Relaxed surfaces of LiRuO3 (C2/m)

Miller indices refer to the conventional cell with roughly a = 5.1 Å, b = 8.8 Å, c = 5.2 Å, beta = 112.6°. A slab's termination, or an adsorbate's site, needn't be the most stable one. Unless it was free, the lattice is the bulk crystal's, which may come from another functional.

A (001) slab (8 Li, 24 O and 8 Ru atoms), relaxed in r2SCAN:
40
Lattice="5.133 0 0 -2.4804 4.494 0 0 0 32.1514" pbc="T T F"
Li 0.941 1.594 7.423
O 2.626 4.447 7.836
O 2.828 1.632 7.873
O 0.063 3.263 7.872
Ru 3.489 0.129 8.898
Ru -1.572 3.116 8.898
O 4.225 1.608 9.907
O -0.633 4.475 9.908
O 1.942 3.29 10.014
Li 0.935 1.583 10.622
Li 2.093 3.546 11.976
O 1.087 1.842 12.564
O 3.673 0.667 12.686
O -1.191 3.538 12.686
Ru 2.034 0.524 13.687
Ru -0.524 2.034 13.687
O 2.972 1.89 14.689
O 0.219 3.515 14.689
O 0.425 0.72 14.812
Li 2.07 3.506 15.386
Li 0.571 0.968 16.765
O 2.215 3.753 17.339
O 2.422 0.958 17.462
O -0.332 2.583 17.462
Ru 3.164 2.439 18.464
Ru 0.606 3.949 18.464
O 3.832 0.936 19.466
O -1.033 3.807 19.466
O 1.553 2.632 19.588
Li 0.547 0.928 20.175
Li 1.706 2.891 21.529
O 0.698 1.184 22.137
O 3.549 2.866 22.244
O 0.793 4.492 22.244
Ru 4.213 1.358 23.253
Ru -0.848 4.345 23.253
O 0.015 0.027 24.316
O 2.578 1.21 24.279
O -0.187 2.842 24.279
Li 1.7 2.88 24.729

A (021) slab (16 Li, 48 O and 16 Ru atoms), relaxed in r2SCAN:
80
Lattice="5.2184 0 0 -0.7522 13.0177 0 0 0 26.9376" pbc="T T F"
O 4.206 1.945 6.26
O 3.83 8.455 6.26
Ru -0.065 1.571 7.585
Ru -0.441 8.08 7.585
O -0.041 6.246 7.896
O -0.417 12.754 7.896
O 1.361 2.529 8.03
O 0.985 9.038 8.03
Li 1.301 4.51 8.079
Li 0.925 11.018 8.079
O 2.838 5.144 9.116
O 2.462 11.653 9.116
O 4.232 1.352 9.281
O 3.855 7.861 9.281
Li 2.267 1.778 9.683
Ru 4.483 6.03 9.701
Li 1.891 8.286 9.684
Ru 4.108 12.539 9.701
O 0.262 4.37 9.908
O -0.114 10.879 9.908
O 1.315 0.185 10.488
O 0.939 6.694 10.488
Li 4.51 2.809 10.687
Li 4.133 9.318 10.687
Ru 1.887 5.059 10.792
Ru 1.511 11.568 10.792
O 2.52 3.19 11.086
O 2.144 9.699 11.086
O 3.537 5.842 11.376
O 3.161 12.351 11.376
O 0.2 2.201 12.336
O -0.176 8.71 12.336
O 1.194 4.831 12.616
O 0.818 11.34 12.616
Ru 1.859 2.996 12.931
Ru 1.483 9.505 12.931
Li 4.453 5.254 13.022
Li 4.077 11.763 13.022
O 2.816 1.356 13.235
O 2.44 7.865 13.235
O 3.507 3.665 13.703
O 3.131 10.174 13.703
Li 1.494 6.275 13.916
Li 1.117 12.784 13.916
Ru 4.464 2.025 14.007
Ru 4.088 8.534 14.007
O 5.129 0.19 14.322
O 4.753 6.699 14.322
O 0.905 2.819 14.602
O 0.529 9.328 14.602
O 2.41 5.688 15.562
O 2.034 12.197 15.562
O 3.803 1.831 15.851
O 3.427 8.34 15.851
Ru 4.06 6.471 16.145
Ru 3.684 12.98 16.146
Li 1.814 2.212 16.25
Li 1.437 8.721 16.25
O -0.21 4.835 16.449
O -0.586 11.344 16.449
O 0.842 0.651 17.029
O 0.466 7.16 17.029
Ru 1.464 5.499 17.237
Ru 1.087 12.008 17.237
Li 4.056 3.243 17.254
Li 3.68 9.752 17.254
O 2.092 3.669 17.657
O 1.716 10.178 17.657
O 3.109 6.386 17.822
O 2.733 12.895 17.822
Li 5.022 0.511 18.858
O 4.962 2.492 18.908
Li 4.646 7.02 18.858
O 4.586 9.001 18.908
O 0.77 5.284 19.041
O 0.393 11.793 19.041
Ru 1.17 3.449 19.352
Ru 0.794 9.959 19.352
O 2.117 3.075 20.677
O 1.741 9.584 20.678

A (110) slab (12 Li, 36 O and 12 Ru atoms), relaxed in r2SCAN:
60
Lattice="5.133 0 0 2.2703 10.3001 0 0 0 26.5396" pbc="T T F"
O 3.3 0.316 6.382
O 4.435 5.467 6.382
Ru 4.177 0.155 7.8
Ru 5.312 5.306 7.8
O 1.545 4.206 8.029
O 2.681 9.356 8.029
Li 1.28 2.435 8.615
Li 2.414 7.585 8.615
O 4.628 1.786 8.669
O 5.763 6.936 8.669
O 3.15 0.009 9.382
O 4.285 5.16 9.382
Li 2.539 4.412 9.794
Li 3.675 9.562 9.794
O 2.313 2.549 10.252
O 3.447 7.7 10.252
Ru 3.925 1.431 10.485
Ru 5.06 6.581 10.485
O 0.449 0.535 10.972
O 1.584 5.685 10.972
O 4.872 2.864 11.375
O 6.007 8.014 11.375
Ru 1.368 1.964 11.883
Ru 2.503 7.114 11.883
O 2.985 0.845 12.105
O 4.12 5.995 12.105
Li 3.968 4.092 12.633
Li 5.103 9.242 12.633
O 2.123 3.444 12.892
O 3.258 8.594 12.892
O 0.702 1.59 13.647
O 1.837 6.74 13.648
Li 3.99 0.942 13.906
Li 5.125 6.093 13.906
O 4.973 4.19 14.434
O 6.108 9.34 14.434
Ru 1.457 3.07 14.657
Ru 2.592 8.22 14.657
O 3.086 2.17 15.165
O 4.221 7.32 15.165
O 2.376 4.5 15.568
O 3.511 9.65 15.568
Ru 4.033 3.603 16.055
Ru 5.168 8.754 16.055
O 5.646 2.485 16.288
O 6.78 7.635 16.288
Li 0.285 0.622 16.745
Li 1.421 5.772 16.746
O 4.808 5.025 17.158
O 5.943 10.175 17.158
Li 1.546 2.599 17.924
O 3.33 3.248 17.87
Li 2.68 7.75 17.924
O 4.465 8.399 17.87
O 1.279 0.829 18.511
O 2.415 5.978 18.511
Ru 3.781 4.879 18.74
Ru 4.916 10.029 18.74
O 4.658 4.718 20.158
O 5.793 9.868 20.158

A (10-1) slab (20 Li, 60 O and 20 Ru atoms), relaxed in r2SCAN:
100
Lattice="8.8408 0 0 0 11.2672 0 0 0 25.9315" pbc="T T F"
O 0.05 4.914 7.834
O 8.805 10.547 7.834
O 6.111 1.193 7.95
O 2.555 1.304 7.969
O 2.744 6.827 7.95
O 6.3 6.937 7.969
Li 1.184 2.948 8.104
Li 7.67 8.581 8.104
Ru 1.453 0.149 8.646
Ru 7.38 0.293 8.64
Ru 7.402 5.783 8.646
Ru 1.475 5.927 8.64
O 0.028 1.58 8.797
O 2.472 4.194 8.818
O 6.219 4.237 8.813
O 8.827 7.214 8.797
O 6.383 9.828 8.818
O 2.635 9.871 8.813
Li 4.38 1.466 9.07
Li 4.474 7.099 9.07
O 7.335 0.077 10.492
O 4.363 2.914 10.546
O 7.274 5.615 10.487
O 1.519 5.711 10.492
O 4.491 8.548 10.546
O 1.58 11.248 10.487
Li 8.774 2.039 10.592
Ru 5.837 4.194 10.638
O 4.38 5.552 10.597
Li 0.08 7.673 10.592
Ru 3.018 9.828 10.638
O 4.474 11.186 10.597
Ru 2.9 4.256 10.654
Ru 5.955 9.89 10.654
O 7.177 2.897 11.018
O 1.542 2.951 11.016
O 1.678 8.531 11.018
O 7.312 8.585 11.016
Li 8.813 5.439 11.71
Li 0.041 11.072 11.71
Li 4.391 1.39 11.968
Li 4.463 7.024 11.968
O 2.839 4.184 12.648
O 5.923 4.187 12.64
O 2.932 9.82 12.64
O 6.016 9.818 12.648
O 8.805 1.56 12.751
O 0.05 7.194 12.751
Ru 1.512 2.843 12.938
Ru 7.247 2.843 12.938
Ru 1.608 8.476 12.938
Ru 7.343 8.476 12.938
O 8.805 4.125 13.125
O 0.05 9.759 13.125
O 2.839 1.502 13.227
O 5.923 1.499 13.235
O 2.932 7.133 13.235
O 6.016 7.135 13.227
Li 4.391 4.295 13.907
Li 4.463 9.929 13.907
Li 8.813 0.247 14.166
Li 0.041 5.881 14.166
O 1.542 2.734 14.86
O 7.177 2.788 14.858
O 1.678 8.422 14.858
O 7.312 8.368 14.86
Ru 2.9 1.43 15.221
Ru 5.837 1.491 15.238
Ru 3.018 7.125 15.238
Ru 5.955 7.063 15.221
O 4.38 0.134 15.279
O 4.363 2.771 15.33
Li 8.774 3.646 15.284
O 4.474 5.767 15.279
O 4.491 8.405 15.33
Li 0.08 9.28 15.284
O 7.274 0.071 15.389
O 7.335 5.608 15.383
O 1.58 5.705 15.389
O 1.519 11.242 15.383
Li 4.38 4.22 16.805
Li 4.474 9.854 16.805
O 6.219 1.448 17.062
O 2.472 1.492 17.057
O 0.028 4.106 17.078
O 2.635 7.082 17.062
O 6.383 7.125 17.057
O 8.827 9.739 17.078
Ru 7.38 5.393 17.235
Ru 1.453 5.537 17.229
Ru 1.475 11.026 17.235
Ru 7.402 11.17 17.229
Li 1.184 2.738 17.771
Li 7.67 8.371 17.771
O 2.555 4.382 17.907
O 6.111 4.493 17.925
O 6.3 10.016 17.907
O 2.744 10.126 17.925
O 0.05 0.772 18.041
O 8.805 6.405 18.041

A (20-1) slab (20 Li, 60 O and 20 Ru atoms), relaxed in r2SCAN:
100
Lattice="8.8408 0 0 0 9.5847 0 0 0 26.5734" pbc="T T F"
O 1.664 0.649 7.069
O 7.177 0.649 7.069
O 2.756 5.441 7.069
O 6.085 5.441 7.069
O 4.42 1.342 7.748
O 0 6.135 7.748
O 0 3.696 7.764
O 4.42 8.488 7.764
Li 0 1.595 7.857
Li 4.42 6.387 7.857
Ru 2.949 0.12 8.079
Ru 5.892 0.12 8.079
Ru 1.472 4.912 8.079
Ru 7.369 4.912 8.079
Li 4.42 3.139 8.152
Li 0 7.932 8.152
O 2.688 3.519 8.955
O 6.153 3.519 8.955
O 1.733 8.311 8.955
O 7.108 8.311 8.955
O 2.863 0.697 9.835
O 5.978 0.697 9.835
O 1.558 5.489 9.835
O 7.283 5.489 9.835
O 0 0.707 10.02
O 4.42 5.5 10.02
Ru 2.935 4.318 10.639
Ru 5.906 4.318 10.639
Ru 1.486 9.11 10.639
Ru 7.355 9.11 10.639
Li 4.42 1.259 10.85
Li 0 6.052 10.85
Li 0 2.328 11.048
Li 4.42 7.12 11.048
O 4.42 3.161 11.206
O 0 7.953 11.206
O 1.58 3.312 11.553
O 7.261 3.312 11.553
O 2.84 8.105 11.553
O 6.001 8.105 11.553
O 1.567 0.442 12.402
O 7.274 0.442 12.402
O 2.854 5.234 12.402
O 5.987 5.234 12.402
O 4.42 0.573 12.769
O 0 5.365 12.769
Li 4.42 2.56 13.098
Li 0 7.352 13.098
Ru 1.51 4.178 13.287
Ru 7.331 4.178 13.287
Ru 2.91 8.97 13.287
Ru 5.93 8.97 13.287
Li 0 1.004 13.475
Li 4.42 5.796 13.475
O 0 2.991 13.804
O 4.42 7.783 13.804
O 2.854 3.122 14.171
O 5.987 3.122 14.171
O 1.567 7.914 14.171
O 7.274 7.914 14.171
O 2.84 0.251 15.02
O 6.001 0.251 15.02
O 1.58 5.044 15.02
O 7.261 5.044 15.02
O 0 0.403 15.367
O 4.42 5.195 15.367
Li 4.42 1.236 15.526
Li 0 6.028 15.526
Li 0 2.304 15.724
Li 4.42 7.097 15.724
Ru 2.935 4.038 15.934
Ru 5.906 4.038 15.934
Ru 1.486 8.83 15.934
Ru 7.355 8.83 15.934
O 4.42 2.856 16.553
O 0 7.649 16.553
O 1.558 2.867 16.738
O 7.283 2.867 16.738
O 2.863 7.659 16.738
O 5.978 7.659 16.738
O 1.733 0.045 17.618
O 7.108 0.045 17.618
O 2.688 4.837 17.618
O 6.153 4.837 17.618
Li 0 0.424 18.422
Li 4.42 5.217 18.422
Ru 1.472 3.444 18.494
Ru 7.369 3.444 18.494
Ru 2.949 8.236 18.494
Ru 5.892 8.236 18.494
Li 4.42 1.969 18.716
Li 0 6.761 18.716
O 0 2.221 18.825
O 0 4.66 18.81
O 4.42 7.014 18.825
O 4.42 9.452 18.81
O 2.756 2.915 19.505
O 6.085 2.915 19.505
O 1.664 7.707 19.505
O 7.177 7.707 19.505

A (22-1) slab (12 Li, 36 O and 12 Ru atoms), relaxed in r2SCAN:
60
Lattice="5.133 0 0 -0.3824 9.577 0 0 0 28.0644" pbc="T T F"
O 4.147 8.875 6.832
O 2.403 4.511 7.223
Li 3.458 2.89 7.35
O 2.473 1.296 7.817
Ru 3.675 0.015 8.086
Ru 2.338 4.67 8.929
O 4.042 3.552 9.002
O 0.758 5.788 9.209
O 4.696 0.664 9.547
Li 1.334 1.504 9.549
O 2.708 8.445 9.474
Li 1.007 7.561 9.691
O 1.43 3.418 10.008
O 3.321 5.658 10.182
Ru 4.942 4.552 10.317
Ru 3.535 9.275 11.064
O 0.031 8.236 11.177
O 2.296 0.822 11.3
Li 2.457 2.709 11.755
O 4.255 3.493 11.787
O 0.602 5.437 11.883
Li 2.439 6.134 11.964
O 2.575 8.076 12.29
O 4.851 0.624 12.476
Ru 0.976 9.195 12.565
Ru -0.082 4.37 13.311
O 1.552 3.353 13.379
O 3.454 5.492 13.574
Li 3.598 7.403 13.974
O 0.312 8.111 14.02
O 2.108 0.52 14.103
Li 3.955 1.228 14.15
O 4.1 3.139 14.549
O 0.869 5.278 14.745
Ru 2.503 4.261 14.814
O 2.701 8.007 15.649
Ru 1.061 9.013 15.559
O 4.977 0.555 15.834
Li -0.018 2.497 16.159
O 1.819 3.194 16.242
O 3.3 5.139 16.336
Li -0.037 5.922 16.368
O 0.123 7.81 16.824
O 2.389 0.396 16.946
Ru 3.635 8.933 17.06
Ru 2.613 4.079 17.807
O 4.234 2.973 17.941
O 0.992 5.214 18.116
Li 1.412 1.072 18.432
O 4.845 0.187 18.649
Li 1.086 7.128 18.576
O 2.856 7.968 18.578
O 1.663 2.844 18.916
O 3.513 5.08 19.122
Ru 0.084 3.962 19.195
Ru 3.879 8.618 20.038
O -0.053 7.336 20.307
Li 4.096 5.742 20.773
O 0.02 4.122 20.9
O 3.026 9.335 21.293

A (40-3) slab (20 Li, 60 O and 20 Ru atoms), relaxed in r2SCAN with the first 34 atoms held:
100
Lattice="8.8408 0 0 4.4204 10.1291 0 0 0 26.8696" pbc="T T F"
O 4.42 4.177 11.35
Ru 2.936 2.9 11.589
Ru 5.905 2.9 11.589
O 4.42 1.622 11.828
Li 8.841 4.51 12.133
O 1.598 1.638 12.158
O 7.243 1.638 12.158
Li 4.42 5.921 12.276
O 6.018 8.793 12.25
O 11.664 8.793 12.25
O 8.841 8.809 12.58
Ru 7.356 7.531 12.819
Ru 10.325 7.531 12.819
O 8.841 6.254 13.059
O 2.823 6.27 13.389
O 6.018 6.27 13.389
Li 4.42 9.142 13.363
Li 4.42 0.424 13.506
O 2.823 3.296 13.481
O 6.018 3.296 13.481
O 8.841 3.312 13.811
Ru 1.484 2.034 14.05
Ru 7.356 2.034 14.05
O 8.841 0.756 14.289
O 2.823 0.772 14.62
O 6.018 0.772 14.62
Li 4.42 3.644 14.594
Li 8.841 5.055 14.737
O 7.243 7.927 14.711
O 10.438 7.927 14.711
O 4.42 7.943 15.042
Ru 2.936 6.666 15.281
Ru 5.905 6.666 15.281
O 4.42 5.388 15.52
O 1.647 0.143 7.115
O 7.086 0.126 7.107
O 8.783 8.41 7.41
Li 7.605 6.484 7.876
O 4.415 0.663 7.972
Ru 10.276 9.461 7.997
Ru 7.353 9.563 7.987
Li 8.792 0.554 8.119
O 6.361 4.806 8.087
O 2.629 4.784 8.205
O 6.334 7.865 8.514
O 11.512 7.91 8.523
O 8.849 2.814 8.658
Li 3.81 6.318 8.656
Li 4.412 2.289 8.863
O 8.819 5.326 8.882
Ru 7.388 3.938 9.159
Ru 10.302 3.973 9.167
O 2.705 2.514 9.735
O 6.12 2.511 9.728
O 7.285 9.706 9.837
O 10.397 9.666 9.829
O 4.447 9.654 9.972
Li 8.893 6.544 10.226
Ru 5.924 8.355 10.299
Ru 11.802 8.362 10.331
O 4.416 7.079 10.489
O 7.269 7.145 10.94
O 10.464 7.131 10.949
Li 8.846 10.028 10.947
O 7.285 4.221 10.99
O 10.383 4.225 10.998
Li 8.854 0.958 11.266
Li 8.828 8.607 15.604
O 1.572 2.421 15.93
O 7.218 2.434 15.921
O 7.299 5.34 15.871
O 10.396 5.345 15.88
Li 4.416 9.667 15.923
O 4.425 2.486 16.38
Ru 5.879 1.204 16.539
Ru 2.917 1.21 16.571
Li 8.789 3.021 16.644
O 8.814 10.04 16.898
O 5.976 9.988 17.032
O 11.705 10.028 17.04
O 6.136 7.051 17.134
O 11.561 7.055 17.141
Ru 7.38 5.592 17.702
Ru 10.293 5.627 17.711
O 8.863 4.24 17.987
Li 4.429 7.277 18.006
Li 5.031 3.248 18.213
O 8.832 6.751 18.212
O 6.169 1.655 18.347
O 2.507 1.7 18.355
O 6.212 4.782 18.664
O 2.48 4.76 18.783
Li 8.89 9.011 18.751
Ru 1.488 0.002 18.883
Ru 7.405 0.105 18.873
O 4.426 8.902 18.897
Li 10.077 3.081 18.994
O 8.899 1.155 19.46
O 7.194 9.422 19.755
O 10.596 9.439 19.763

A (40-3) slab (20 Li, 60 O and 20 Ru atoms), relaxed in r2SCAN:
100
Lattice="8.8408 0 0 4.4204 10.1291 0 0 0 26.6349" pbc="T T F"
O 2.842 0.975 7.038
O 5.999 0.975 7.038
O 4.42 9.384 7.285
Li 8.841 9.423 7.485
Ru 1.477 0.303 7.873
Ru 7.364 0.303 7.873
O 8.841 1.568 7.888
Li 4.42 1.83 8.122
O 7.214 5.542 8.201
O 10.468 5.542 8.201
O 7.147 8.841 8.337
O 10.534 8.841 8.337
O 4.42 3.748 8.494
Li 8.841 3.21 8.723
O 4.421 6.107 9.007
Ru 2.943 4.857 9.063
Ru 5.899 4.858 9.063
Li 8.841 6.19 9.333
O 1.736 3.299 9.612
O 7.105 3.299 9.612
O 1.552 0.372 9.721
O 7.289 0.372 9.721
O 4.42 0.391 9.821
Li 4.42 7.755 9.757
Ru 7.383 9.179 10.174
Ru 10.299 9.179 10.174
O 8.841 7.869 10.391
Li 8.841 0.741 10.837
O 6.01 8.004 10.798
O 11.672 8.004 10.798
O 2.859 5.043 10.908
O 5.982 5.043 10.908
O 8.841 4.984 11.111
Li 4.42 1.659 11.293
Ru 7.349 3.709 11.432
Ru 10.333 3.709 11.432
O 8.841 2.458 11.697
Li 4.42 5.412 12.035
O 2.834 2.483 12.052
O 6.007 2.483 12.052
Li 8.841 6.724 12.113
O 7.298 9.64 12.095
O 10.384 9.64 12.095
O 4.42 9.692 12.486
Ru 5.929 8.408 12.693
Ru 11.753 8.408 12.693
O 4.42 7.15 12.94
Li 8.841 1.391 13.345
O 7.252 7.154 13.272
O 10.43 7.154 13.272
Li 8.841 9.906 13.29
O 7.252 4.143 13.363
O 10.43 4.143 13.363
O 4.42 4.148 13.695
Ru 2.912 2.889 13.941
Ru 5.929 2.889 13.942
O 4.42 1.606 14.149
O 1.543 1.657 14.54
O 7.298 1.657 14.54
Li 8.841 4.573 14.522
Li 4.42 5.885 14.6
O 6.006 8.814 14.583
O 11.675 8.814 14.583
O 8.841 8.839 14.938
Ru 7.349 7.588 15.203
Ru 10.333 7.588 15.203
Li 4.42 9.638 15.342
O 8.841 6.314 15.524
O 2.859 6.255 15.727
O 5.982 6.255 15.727
Li 4.42 0.427 15.798
O 2.831 3.293 15.836
O 6.01 3.293 15.837
O 8.841 3.428 16.244
Ru 1.458 2.118 16.461
Ru 7.383 2.118 16.461
O 8.841 0.777 16.814
O 2.868 0.796 16.914
O 5.972 0.796 16.914
Li 4.42 3.542 16.878
O 7.105 7.998 17.023
O 10.576 7.998 17.023
Li 8.84 5.107 17.302
O 4.42 5.19 17.628
Ru 2.942 6.44 17.572
Ru 5.898 6.44 17.572
Li 8.841 8.087 17.911
O 4.42 7.549 18.141
O 1.693 2.457 18.298
O 7.147 2.456 18.298
O 7.213 5.755 18.434
O 10.468 5.756 18.434
Li 4.42 9.467 18.512
O 8.841 9.729 18.747
Ru 2.943 0.866 18.762
Ru 5.898 0.865 18.762
Li 8.841 1.874 19.15
O 4.421 1.913 19.35
O 1.579 0.193 19.597
O 7.262 0.193 19.597
